Relaxed structures: P6/mmm AlB2(0001) on P63/mmc Os(10-11)

7 cells of AlB2(0001) on 4 of Os(10-11), with [1-100] along [2-1-1-3]; the film is strained by +1.6% and −2.4% in the plane and +0.4% along its normal. The learned potential PET-MAD placed the film on the substrate, for up to three pairs of terminations. DFT then relaxed up to 6 Å on each side of the interface, with the rest of the substrate held and the rest of the film rigid, and the same atoms of each slab alone.

The interface (28 Al, 56 B and 48 Os atoms), relaxed in r2SCAN+rVV10:
132
Lattice="1.3642 4.9194 0 -9.5496 4.9194 0 0 0 38.4" pbc="T T F"
Os -8.184 4.757 7.226
Os -5.456 4.757 7.226
Os -2.728 4.757 7.226
Os 0.001 4.757 7.226
Os -4.089 2.53 7.513
Os -1.361 2.53 7.513
Os -8.182 7.45 7.513
Os -5.453 7.45 7.513
Os 0.001 0.935 9.203
Os -6.82 5.855 9.203
Os -4.092 5.855 9.203
Os -1.363 5.855 9.203
Os -5.454 3.592 9.514
Os -2.726 3.592 9.514
Os 0.003 3.592 9.514
Os -6.819 8.511 9.514
Os -1.365 2.094 11.283
Os -8.186 7.013 11.283
Os -5.457 7.013 11.283
Os -2.729 7.013 11.283
Os -6.82 4.738 11.637
Os -4.092 4.738 11.637
Os -1.363 4.738 11.637
Os -8.184 9.658 11.637
Os -5.456 3.222 13.358
Os -2.724 3.227 13.363
Os 0.005 3.225 13.367
Os -6.821 8.146 13.364
Os -1.357 0.953 13.698
Os -8.184 5.87 13.701
Os -5.458 5.873 13.691
Os -2.719 5.874 13.689
Os -6.816 4.392 15.424
Os -4.085 4.387 15.387
Os -1.357 4.396 15.415
Os -8.183 9.308 15.437
Os -2.713 2.089 15.802
Os 0 2.093 15.826
Os -6.824 7.005 15.808
Os -4.094 7.004 15.792
Os -8.174 5.468 17.539
Os -5.437 5.47 17.488
Os -2.724 5.494 17.483
Os -0.01 5.476 17.538
Os -4.107 3.236 17.754
Os -1.377 3.229 17.801
Os -8.182 8.13 17.831
Os -5.448 8.12 17.775
Al -0.005 1.688 19.413
Al -2.811 1.816 19.401
Al -6.677 6.448 19.41
Al -3.321 4.674 19.715
Al -5.426 2.907 19.844
Al -0.13 4.282 19.818
Al -6.739 9.02 19.77
B -0.914 1.135 21.465
B -0.444 2.773 21.481
B -1.711 3.943 21.484
B -6.308 4.171 21.53
B -4.637 4.625 21.513
B -9.231 4.887 21.521
B -7.535 5.359 21.494
B -1.241 5.584 21.458
B -4.167 6.269 21.487
B -2.481 6.747 21.487
B -7.076 7.002 21.523
B -8.318 8.169 21.522
B -3.375 3.46 21.554
B -5.405 7.444 21.557
Al -2.114 2.308 23.03
Al -5.831 5.808 23.044
Al -8.757 6.525 23.038
Al -5.043 3.004 23.077
Al 0.018 4.418 23.067
Al -2.897 5.12 23.051
Al -6.607 8.629 23.075
B -0.875 1.135 24.7
B -0.412 2.778 24.7
B -3.336 3.48 24.7
B -1.655 3.946 24.7
B -6.259 4.183 24.7
B -4.578 4.649 24.7
B -9.182 4.886 24.7
B -7.501 5.352 24.7
B -1.192 5.589 24.7
B -4.115 6.292 24.7
B -2.434 6.758 24.7
B -7.039 6.994 24.7
B -5.357 7.46 24.7
B -8.281 8.163 24.7
Al -2.104 2.308 26.338
Al -5.028 3.011 26.338
Al 0.039 4.416 26.338
Al -2.884 5.119 26.338
Al -5.807 5.822 26.338
Al -8.731 6.524 26.338
Al -6.587 8.633 26.338
B -0.867 1.135 27.938
B -0.404 2.777 27.938
B -3.327 3.48 27.938
B -1.647 3.946 27.938
B -6.251 4.183 27.938
B -4.57 4.649 27.938
B -9.174 4.885 27.938
B -7.494 5.352 27.938
B -1.184 5.588 27.938
B -4.107 6.291 27.938
B -2.426 6.757 27.938
B -7.03 6.994 27.938
B -5.35 7.46 27.938
B -8.273 8.163 27.938
Al -2.094 2.313 29.68
Al -5.017 3.016 29.68
Al 0.05 4.421 29.68
Al -2.873 5.124 29.68
Al -5.797 5.827 29.68
Al -8.72 6.53 29.68
Al -6.576 8.638 29.68
B -0.858 1.143 31.19
B -0.4 2.783 31.189
B -3.324 3.486 31.189
B -1.638 3.954 31.19
B -6.247 4.188 31.189
B -4.561 4.656 31.19
B -9.17 4.891 31.189
B -7.485 5.359 31.19
B -1.18 5.594 31.189
B -4.103 6.297 31.189
B -2.418 6.765 31.19
B -7.027 7 31.189
B -5.341 7.467 31.19
B -8.264 8.17 31.19

The strained slab of P6/mmm AlB2(0001) alone (28 Al and 56 B atoms), relaxed in r2SCAN+rVV10:
84
Lattice="1.3642 4.9194 0 -9.5496 4.9194 0 0 0 25.6" pbc="T T F"
Al -0.796 2.027 6.89
Al -8.107 5.059 6.936
Al -2.986 3.909 6.988
Al -2.237 6.323 6.978
Al -7.211 7.435 7.001
Al -5.743 3.229 7.2
Al 0.089 4.409 7.456
B -0.894 1.153 9.042
B -0.436 2.78 9.043
B -1.686 3.954 9.043
B -4.602 4.652 8.96
B -1.227 5.594 9.038
B -4.141 6.299 8.963
B -5.394 7.459 9.045
B -3.354 3.489 9.106
B -6.295 4.2 9.075
B -9.196 4.897 9.062
B -7.535 5.361 9.086
B -2.456 6.761 9.108
B -7.072 6.999 9.125
B -8.292 8.163 9.071
Al -5.808 5.822 10.536
Al -2.13 2.314 10.579
Al -5.061 3.019 10.56
Al 0.002 4.424 10.613
Al -2.925 5.13 10.567
Al -8.756 6.533 10.585
Al -6.606 8.639 10.584
B -0.912 1.144 12.229
B -0.45 2.786 12.229
B -3.373 3.489 12.229
B -1.692 3.955 12.229
B -6.297 4.191 12.229
B -4.615 4.657 12.229
B -9.22 4.894 12.229
B -7.539 5.36 12.229
B -1.23 5.597 12.229
B -4.153 6.3 12.229
B -2.472 6.766 12.229
B -7.076 7.003 12.229
B -5.395 7.469 12.229
B -8.318 8.171 12.229
Al -2.142 2.316 13.868
Al -5.065 3.019 13.868
Al 0.002 4.424 13.868
Al -2.921 5.127 13.868
Al -5.845 5.83 13.868
Al -8.768 6.533 13.868
Al -6.624 8.641 13.868
B -0.905 1.143 15.468
B -0.442 2.785 15.468
B -3.365 3.488 15.468
B -1.684 3.954 15.468
B -6.288 4.191 15.468
B -4.608 4.657 15.468
B -9.212 4.894 15.468
B -7.531 5.36 15.468
B -1.221 5.596 15.468
B -4.144 6.299 15.468
B -2.464 6.765 15.468
B -7.068 7.002 15.468
B -5.387 7.468 15.468
B -8.311 8.171 15.468
Al -2.131 2.321 17.21
Al -5.054 3.024 17.21
Al 0.013 4.43 17.21
Al -2.911 5.132 17.21
Al -5.834 5.835 17.21
Al -8.757 6.538 17.21
Al -6.614 8.646 17.21
B -0.896 1.151 18.72
B -0.438 2.791 18.719
B -3.361 3.494 18.719
B -1.676 3.962 18.72
B -6.285 4.197 18.719
B -4.599 4.665 18.72
B -9.208 4.899 18.719
B -7.522 5.367 18.72
B -1.217 5.602 18.719
B -4.141 6.305 18.719
B -2.455 6.773 18.72
B -7.064 7.008 18.719
B -5.378 7.476 18.72
B -8.302 8.178 18.72

The interface (28 Al, 56 B and 48 Os atoms), relaxed in r2SCAN+rVV10:
132
Lattice="1.3642 4.9194 0 -9.5496 4.9194 0 0 0 38.4" pbc="T T F"
Os -8.184 4.757 7.265
Os -5.456 4.757 7.265
Os -2.728 4.757 7.265
Os 0.001 4.757 7.265
Os -4.089 2.53 7.552
Os -1.361 2.53 7.552
Os -8.182 7.45 7.552
Os -5.453 7.45 7.552
Os 0.001 0.935 9.241
Os -6.82 5.855 9.241
Os -4.092 5.855 9.241
Os -1.363 5.855 9.241
Os -5.454 3.592 9.553
Os -2.726 3.592 9.553
Os 0.003 3.592 9.553
Os -6.819 8.511 9.553
Os -1.365 2.094 11.322
Os -8.186 7.013 11.322
Os -5.457 7.013 11.322
Os -2.729 7.013 11.322
Os -6.82 4.738 11.675
Os -4.092 4.738 11.675
Os -1.363 4.738 11.675
Os -8.184 9.658 11.675
Os -5.457 3.219 13.402
Os -2.723 3.224 13.39
Os 0.003 3.221 13.394
Os -6.812 8.141 13.391
Os -1.365 0.952 13.735
Os -8.18 5.868 13.729
Os -5.454 5.869 13.738
Os -2.718 5.87 13.731
Os -6.832 4.376 15.485
Os -4.066 4.385 15.459
Os -1.373 4.372 15.479
Os -8.176 9.306 15.459
Os -2.739 2.09 15.837
Os 0.029 2.092 15.819
Os -6.829 7.011 15.847
Os -4.071 7.018 15.847
Os -5.46 5.451 17.5
Os 0.004 5.463 17.459
Os -8.16 5.484 17.599
Os -2.727 5.455 17.563
Os -5.469 8.053 17.825
Os -8.188 8.162 17.84
Os -4.117 3.228 17.856
Os -1.35 3.171 17.888
B -1.024 1.4 19.537
B -0.101 4.576 19.532
B -4.685 4.82 19.598
B -8.843 6.747 19.589
B -6.734 8.832 19.624
B -2.311 2.539 19.74
B -5.224 3.182 19.745
B -5.934 6.024 19.651
B -2.608 6.929 19.706
B -1.774 4.15 19.804
B -3.011 5.304 19.762
B -7.625 5.557 19.753
B -5.506 7.663 19.917
B -8.388 8.384 19.915
Al -0.544 2.977 21.225
Al -3.477 3.688 21.233
Al -6.383 4.396 21.222
Al -9.304 5.129 21.192
Al -1.298 5.803 21.174
Al -4.231 6.47 21.216
Al -7.178 7.182 21.24
B -1.008 1.337 22.862
B -3.93 2.034 22.895
B -2.25 2.502 22.903
B -5.176 3.202 22.911
B -1.79 4.147 22.909
B -0.101 4.612 22.882
B -4.712 4.846 22.896
B -3.026 5.313 22.888
B -7.634 5.554 22.898
B -5.952 6.022 22.887
B -8.874 6.729 22.896
B -5.486 7.661 22.919
B -8.411 8.369 22.922
B -6.731 8.833 22.917
Al -0.562 2.973 24.51
Al -3.486 3.676 24.51
Al -6.409 4.379 24.51
Al -9.332 5.082 24.51
Al -1.342 5.784 24.51
Al -4.265 6.487 24.51
Al -7.189 7.19 24.51
B -1.014 1.335 26.148
B -3.938 2.038 26.148
B -2.256 2.504 26.148
B -5.18 3.206 26.148
B -1.794 4.146 26.148
B -0.112 4.612 26.148
B -4.717 4.849 26.148
B -3.036 5.315 26.148
B -7.641 5.552 26.148
B -5.959 6.018 26.148
B -8.883 6.72 26.148
B -5.497 7.66 26.148
B -8.42 8.363 26.148
B -6.739 8.829 26.148
Al -0.566 2.975 27.774
Al -3.49 3.678 27.774
Al -6.413 4.38 27.774
Al -9.336 5.083 27.774
Al -1.346 5.786 27.774
Al -4.269 6.489 27.774
Al -7.192 7.192 27.774
B -1.012 1.335 29.369
B -3.935 2.037 29.369
B -2.254 2.504 29.368
B -5.177 3.207 29.368
B -1.792 4.146 29.369
B -0.11 4.612 29.368
B -4.715 4.848 29.369
B -3.033 5.315 29.368
B -7.638 5.551 29.369
B -5.956 6.018 29.368
B -8.88 6.721 29.368
B -5.495 7.66 29.369
B -8.418 8.362 29.369
B -6.736 8.829 29.368
Al -0.562 2.98 31.156
Al -3.485 3.683 31.156
Al -6.408 4.386 31.156
Al -9.332 5.089 31.156
Al -1.341 5.791 31.156
Al -4.265 6.494 31.156
Al -7.188 7.197 31.156

The strained slab of P6/mmm AlB2(0001) alone (28 Al and 56 B atoms), relaxed in r2SCAN+rVV10:
84
Lattice="1.3642 4.9194 0 -9.5496 4.9194 0 0 0 25.6" pbc="T T F"
B -0.997 1.339 7.079
B -3.92 2.041 7.079
B -2.266 2.498 7.079
B -5.189 3.2 7.079
B -1.776 4.15 7.079
B -0.122 4.606 7.079
B -4.7 4.853 7.079
B -3.046 5.308 7.079
B -7.623 5.555 7.079
B -5.969 6.012 7.079
B -8.892 6.713 7.079
B -5.479 7.664 7.079
B -8.403 8.365 7.079
B -6.749 8.822 7.079
Al -0.56 2.972 8.551
Al -3.483 3.675 8.551
Al -6.406 4.378 8.551
Al -9.33 5.08 8.551
Al -1.339 5.783 8.551
Al -4.263 6.486 8.551
Al -7.186 7.188 8.551
B -1.013 1.331 10.312
B -3.936 2.033 10.312
B -2.25 2.503 10.312
B -5.173 3.206 10.312
B -1.792 4.142 10.312
B -0.106 4.611 10.312
B -4.716 4.845 10.312
B -3.03 5.314 10.312
B -7.639 5.547 10.312
B -5.954 6.017 10.312
B -8.877 6.72 10.312
B -5.495 7.655 10.312
B -8.418 8.359 10.312
B -6.732 8.827 10.312
Al -0.56 2.971 11.903
Al -3.483 3.673 11.903
Al -6.407 4.376 11.903
Al -9.33 5.079 11.903
Al -1.339 5.782 11.903
Al -4.263 6.484 11.903
Al -7.186 7.187 11.903
B -1.012 1.332 13.541
B -3.935 2.035 13.541
B -2.254 2.501 13.541
B -5.177 3.204 13.541
B -1.791 4.143 13.541
B -0.11 4.609 13.541
B -4.715 4.846 13.541
B -3.033 5.312 13.541
B -7.638 5.549 13.541
B -5.957 6.015 13.541
B -8.88 6.718 13.541
B -5.494 7.657 13.541
B -8.418 8.36 13.541
B -6.736 8.826 13.541
Al -0.564 2.972 15.168
Al -3.487 3.675 15.168
Al -6.41 4.378 15.168
Al -9.334 5.08 15.168
Al -1.343 5.783 15.168
Al -4.267 6.486 15.168
Al -7.19 7.189 15.168
B -1.01 1.332 16.762
B -3.933 2.035 16.762
B -2.251 2.501 16.761
B -5.174 3.204 16.761
B -1.789 4.143 16.762
B -0.107 4.609 16.761
B -4.713 4.846 16.762
B -3.031 5.312 16.761
B -7.636 5.548 16.762
B -5.954 6.015 16.761
B -8.877 6.718 16.761
B -5.492 7.657 16.762
B -8.415 8.36 16.762
B -6.734 8.826 16.761
Al -0.559 2.978 18.55
Al -3.483 3.68 18.55
Al -6.406 4.383 18.55
Al -9.329 5.086 18.55
Al -1.339 5.789 18.55
Al -4.262 6.491 18.55
Al -7.186 7.194 18.55
